Relaxed point defects in Sc5Si3 (P63/mcm)

Each is one defect in a periodic cell, named by the atoms that it adds and removes. Nearby atoms may have rearranged, and its site needn't be the most stable one. Unless it was free, the lattice is the bulk crystal's, which may come from another functional.

One interstitial H atom (HSc20Si12), relaxed in r2SCAN with the lattice free:
33
Lattice="-3.9449 -6.8328 0 7.8897 0 -0.0001 0 -0.0001 11.6185" pbc="T T T"
Sc -0.055 -4.605 0.025
Sc 3.891 -2.328 0.025
Sc 2.934 -5.227 1.477
Si 5.444 -4.193 1.477
Si 1.499 -2.741 1.475
Sc 6.879 -1.707 1.478
Sc 1.858 -0.05 1.477
Si 4.729 -0.05 1.475
Sc -0.053 -4.606 2.934
Sc 3.889 -2.328 2.934
Sc 4.847 -5.227 4.391
Si 2.337 -4.193 4.393
Si 6.282 -2.741 4.39
Sc 0.902 -1.707 4.391
Si 3.052 -0.05 4.392
Sc 5.923 -0.051 4.391
Sc -0.055 -4.605 5.842
Sc 3.891 -2.328 5.842
Sc 2.925 -5.211 7.282
Si 5.439 -4.202 7.291
Si 1.494 -2.731 7.29
Sc 6.87 -1.722 7.283
Sc 1.877 -0.05 7.282
Si 4.739 -0.05 7.29
Sc -0.054 -4.606 8.743
Sc 3.89 -2.328 8.743
H 7.836 -0.05 8.748
Sc 4.856 -5.211 10.203
Si 2.342 -4.201 10.196
Si 6.287 -2.732 10.195
Sc 0.91 -1.721 10.202
Si 3.042 -0.05 10.196
Sc 5.906 -0.05 10.202
